Relaxed surfaces of ScIrSb (F-43m)

Miller indices refer to the conventional cell with roughly a = 6.3 Å. A slab's termination, or an adsorbate's site, needn't be the most stable one. Unless it was free, the lattice is the bulk crystal's, which may come from another functional.

A (111) slab (3 Ir, 3 Sb and 3 Sc atoms), relaxed in r2SCAN with the first 5 atoms held:
9
Lattice="4.4611 0 0 -2.2306 3.8634 0 0 0 24.0062" pbc="T T F"
Sb 0 2.576 6.372
Ir 2.231 1.288 7.121
Sc 0 0 8.066
Sb 2.231 1.288 9.842
Ir 0 0 10.753
Sc 0 2.576 11.671
Sb 0 0 13.516
Ir 0 2.576 14.293
Sc 2.231 1.288 15.136

A (111) slab with C added as an adsorbate (1 C, 9 Ir, 9 Sb and 9 Sc atoms), relaxed in r2SCAN with the first 15 atoms held:
28
Lattice="0 7.7269 0 -6.6917 3.8634 0 0 0 24.0062" pbc="T T F"
Sb -4.461 2.576 6.372
Sb 0 2.576 6.372
Sb -2.231 6.439 6.372
Ir -2.231 1.288 7.121
Ir -4.461 5.151 7.121
Ir 0 5.151 7.121
Sc 0 0 8.066
Sc -2.231 3.863 8.066
Sc -4.461 7.727 8.066
Sb -2.231 1.288 9.842
Sb -4.461 5.151 9.842
Sb 0 5.151 9.842
Ir 0 0 10.753
Ir -2.231 3.863 10.753
Ir -4.461 7.727 10.753
Sc -4.452 2.578 11.652
Sc -0.01 2.581 11.653
Sc -2.228 6.43 11.652
Sb -2.176 3.832 13.479
Sb -6.686 3.939 13.49
Sb -4.523 7.684 13.49
Ir -2.228 6.467 14.268
Ir -4.484 10.286 14.268
Ir -6.663 6.422 14.775
Sc -0.019 5.256 15.159
Sc -2.331 8.979 15.159
Sc -4.259 5.035 15.338
C -5.96 6.017 16.355

A (111) slab with C added as an adsorbate (1 C, 9 Ir, 9 Sb and 9 Sc atoms), relaxed in r2SCAN with the first 15 atoms held:
28
Lattice="0 7.7269 0 -6.6917 3.8634 0 0 0 24.0062" pbc="T T F"
Sb -4.461 2.576 6.372
Sb 0 2.576 6.372
Sb -2.231 6.439 6.372
Ir -2.231 1.288 7.121
Ir -4.461 5.151 7.121
Ir 0 5.151 7.121
Sc 0 0 8.066
Sc -2.231 3.863 8.066
Sc -4.461 7.727 8.066
Sb -2.231 1.288 9.842
Sb -4.461 5.151 9.842
Sb 0 5.151 9.842
Ir 0 0 10.753
Ir -2.231 3.863 10.753
Ir -4.461 7.727 10.753
Sc 0 2.588 11.645
Sc -4.446 2.572 11.656
Sc -2.246 6.435 11.656
Sb 0 0.001 13.45
Sb -2.164 3.822 13.496
Sb -4.528 7.685 13.496
Ir -2.237 6.424 14.284
Ir -4.455 10.288 14.284
Ir 0 2.539 14.72
Sc 0 5.252 15.181
Sc -4.392 5.02 15.255
Sc -2.3 8.883 15.255
C 0 1.689 16.285

A (111) slab with C added as an adsorbate (1 C, 9 Ir, 9 Sb and 9 Sc atoms), relaxed in r2SCAN with the first 15 atoms held:
28
Lattice="0 7.7269 0 -6.6917 3.8634 0 0 0 24.0062" pbc="T T F"
Sb -4.461 2.576 6.372
Sb 0 2.576 6.372
Sb -2.231 6.439 6.372
Ir -2.231 1.288 7.121
Ir -4.461 5.151 7.121
Ir 0 5.151 7.121
Sc 0 0 8.066
Sc -2.231 3.863 8.066
Sc -4.461 7.727 8.066
Sb -2.231 1.288 9.842
Sb -4.461 5.151 9.842
Sb 0 5.151 9.842
Ir 0 0 10.753
Ir -2.231 3.863 10.753
Ir -4.461 7.727 10.753
Sc 0 2.576 11.624
Sc -4.461 2.576 11.655
Sc -2.231 6.439 11.655
Sb 0 0.061 13.488
Sb -2.177 3.833 13.488
Sb -4.514 7.696 13.488
Ir -4.461 2.576 14.284
Ir -2.231 6.439 14.284
Ir 0 2.576 14.798
Sc -4.367 5.097 15.203
Sc 0 5.26 15.203
Sc -2.325 8.96 15.203
C 0 2.576 16.563

A (111) slab with O added as an adsorbate (9 Ir, 1 O, 9 Sb and 9 Sc atoms), relaxed in r2SCAN with the first 15 atoms held:
28
Lattice="0 7.7269 0 -6.6917 3.8634 0 0 0 24.0062" pbc="T T F"
Sb -4.461 2.576 6.372
Sb 0 2.576 6.372
Sb -2.231 6.439 6.372
Ir -2.231 1.288 7.121
Ir -4.461 5.151 7.121
Ir 0 5.151 7.121
Sc 0 0 8.066
Sc -2.231 3.863 8.066
Sc -4.461 7.727 8.066
Sb -2.231 1.288 9.842
Sb -4.461 5.151 9.842
Sb 0 5.151 9.842
Ir 0 0 10.753
Ir -2.231 3.863 10.753
Ir -4.461 7.727 10.753
Sc -4.461 2.608 11.676
Sc -0.028 2.56 11.676
Sc -2.203 6.423 11.676
Sb -4.461 7.727 13.292
Sb 0 0 13.798
Sb -2.231 3.863 13.798
Ir -6.666 6.454 14.309
Ir -2.256 6.454 14.309
Ir -4.461 10.273 14.309
Sc -4.461 5.838 15.545
Sc -6.097 8.671 15.545
Sc -2.825 8.671 15.545
O -4.461 7.727 16.431

A (111) slab with O added as an adsorbate (9 Ir, 1 O, 9 Sb and 9 Sc atoms), relaxed in r2SCAN with the first 15 atoms held:
28
Lattice="0 7.7269 0 -6.6917 3.8634 0 0 0 24.0062" pbc="T T F"
Sb -4.461 2.576 6.372
Sb 0 2.576 6.372
Sb -2.231 6.439 6.372
Ir -2.231 1.288 7.121
Ir -4.461 5.151 7.121
Ir 0 5.151 7.121
Sc 0 0 8.066
Sc -2.231 3.863 8.066
Sc -4.461 7.727 8.066
Sb -2.231 1.288 9.842
Sb -4.461 5.151 9.842
Sb 0 5.151 9.842
Ir 0 0 10.753
Ir -2.231 3.863 10.753
Ir -4.461 7.727 10.753
Sc -2.202 6.422 11.634
Sc -4.476 2.586 11.679
Sc -0.016 2.583 11.679
Sb -4.45 7.721 13.353
Sb -2.278 3.793 13.666
Sb -6.654 3.94 13.666
Ir -2.137 6.385 14.181
Ir -6.644 6.499 14.308
Ir -4.49 10.231 14.308
Sc -6.592 8.957 15.159
Sc -4.315 5.796 15.567
Sc -2.716 8.566 15.567
O -3.802 7.346 16.611

A (111) slab (9 Ir, 9 Sb and 9 Sc atoms), relaxed in r2SCAN with the first 15 atoms held:
27
Lattice="0 7.7269 0 -6.6917 3.8634 0 0 0 24.0062" pbc="T T F"
Sb -4.461 2.576 6.372
Sb 0 2.576 6.372
Sb -2.231 6.439 6.372
Ir -2.231 1.288 7.121
Ir -4.461 5.151 7.121
Ir 0 5.151 7.121
Sc 0 0 8.066
Sc -2.231 3.863 8.066
Sc -4.461 7.727 8.066
Sb -2.231 1.288 9.842
Sb -4.461 5.151 9.842
Sb 0 5.151 9.842
Ir 0 0 10.753
Ir -2.231 3.863 10.753
Ir -4.461 7.727 10.753
Sc -4.461 2.576 11.665
Sc 0 2.575 11.665
Sc -2.23 6.439 11.665
Sb 0 0 13.513
Sb -2.231 3.863 13.513
Sb -4.461 7.727 13.514
Ir -4.461 2.575 14.291
Ir 0.001 2.576 14.291
Ir -2.231 6.439 14.291
Sc -4.461 5.152 15.137
Sc -6.691 9.014 15.137
Sc -2.231 9.014 15.137
